Relaxed structures from a DFT study of Sb on Ag's site in Ag (Fm-3m)

They can include metastable forms and reference structures, such as a clean host or a free molecule. Learned potentials proposed many of the starting structures, and made any amorphous part.

A periodic cell (Ag107Sb), relaxed in PBEsol:
108
Lattice="0 -12.1608 0 -12.1608 0 0 0 0 -12.1608" pbc="T T T"
Ag -8.087 -10.134 -10.14
Ag -4.081 -10.134 -10.14
Sb -0.004 -10.134 -10.139
Ag -10.102 -8.072 -10.14
Ag -6.084 -8.091 -10.139
Ag -2.066 -8.072 -10.14
Ag -8.1 -6.069 -10.14
Ag -4.069 -6.069 -10.14
Ag -0.004 -6.057 -10.14
Ag -10.122 -4.054 -10.14
Ag -6.084 -4.054 -10.14
Ag -2.047 -4.054 -10.14
Ag -0.004 -2.051 -10.14
Ag -8.1 -2.038 -10.14
Ag -4.069 -2.038 -10.14
Ag -10.102 -0.036 -10.14
Ag -6.084 -0.017 -10.14
Ag -2.066 -0.036 -10.139
Ag -10.102 -10.135 -8.078
Ag -6.084 -10.134 -8.097
Ag -2.066 -10.134 -8.077
Ag -8.103 -8.099 -8.104
Ag -4.066 -8.099 -8.104
Ag -0.004 -8.072 -8.077
Ag -10.129 -6.072 -8.104
Ag -6.084 -6.073 -8.107
Ag -2.039 -6.072 -8.104
Ag -8.103 -4.054 -8.107
Ag -4.065 -4.054 -8.107
Ag -0.004 -4.054 -8.097
Ag -10.129 -2.035 -8.104
Ag -6.084 -2.035 -8.107
Ag -2.039 -2.035 -8.104
Ag -8.103 -0.009 -8.104
Ag -4.066 -0.009 -8.104
Ag -0.004 -0.036 -8.078
Ag -8.1 -10.134 -6.075
Ag -4.069 -10.134 -6.075
Ag -0.004 -10.134 -6.062
Ag -10.129 -8.099 -6.078
Ag -6.084 -8.102 -6.078
Ag -2.039 -8.099 -6.078
Ag -8.105 -6.074 -6.08
Ag -4.064 -6.074 -6.08
Ag -0.004 -6.069 -6.075
Ag -10.132 -4.054 -6.078
Ag -6.084 -4.054 -6.082
Ag -2.036 -4.054 -6.078
Ag -8.105 -2.033 -6.08
Ag -4.064 -2.033 -6.08
Ag -0.004 -2.038 -6.075
Ag -10.129 -0.009 -6.078
Ag -6.084 -0.006 -6.078
Ag -2.039 -0.009 -6.078
Ag -10.122 -10.134 -4.059
Ag -6.084 -10.134 -4.059
Ag -2.047 -10.134 -4.059
Ag -8.103 -8.102 -4.059
Ag -4.065 -8.102 -4.059
Ag -0.004 -8.091 -4.059
Ag -10.132 -6.073 -4.059
Ag -6.084 -6.077 -4.059
Ag -2.036 -6.073 -4.059
Ag -8.108 -4.054 -4.059
Ag -4.061 -4.054 -4.059
Ag -0.004 -4.054 -4.059
Ag -10.132 -2.035 -4.059
Ag -6.084 -2.03 -4.059
Ag -2.036 -2.035 -4.059
Ag -8.103 -0.006 -4.059
Ag -4.065 -0.006 -4.059
Ag -0.004 -0.017 -4.059
Ag -0.004 -10.134 -2.056
Ag -8.1 -10.134 -2.044
Ag -4.069 -10.134 -2.043
Ag -10.129 -8.099 -2.041
Ag -6.084 -8.102 -2.04
Ag -2.039 -8.099 -2.041
Ag -8.105 -6.074 -2.039
Ag -4.064 -6.074 -2.039
Ag -0.004 -6.07 -2.044
Ag -10.132 -4.054 -2.04
Ag -6.084 -4.054 -2.036
Ag -2.036 -4.054 -2.04
Ag -8.105 -2.033 -2.039
Ag -4.064 -2.033 -2.039
Ag -0.004 -2.038 -2.043
Ag -10.129 -0.009 -2.041
Ag -6.084 -0.006 -2.04
Ag -2.039 -0.009 -2.041
Ag -10.102 -10.134 -0.041
Ag -6.084 -10.134 -0.022
Ag -2.066 -10.134 -0.041
Ag -8.103 -8.099 -0.015
Ag -4.066 -8.099 -0.014
Ag -0.004 -8.072 -0.041
Ag -10.129 -6.072 -0.014
Ag -6.084 -6.073 -0.011
Ag -2.039 -6.072 -0.014
Ag -8.103 -4.054 -0.011
Ag -4.065 -4.054 -0.011
Ag -0.004 -4.054 -0.022
Ag -10.129 -2.035 -0.014
Ag -6.084 -2.035 -0.011
Ag -2.039 -2.035 -0.014
Ag -8.103 -0.009 -0.014
Ag -4.066 -0.009 -0.014
Ag -0.004 -0.035 -0.041
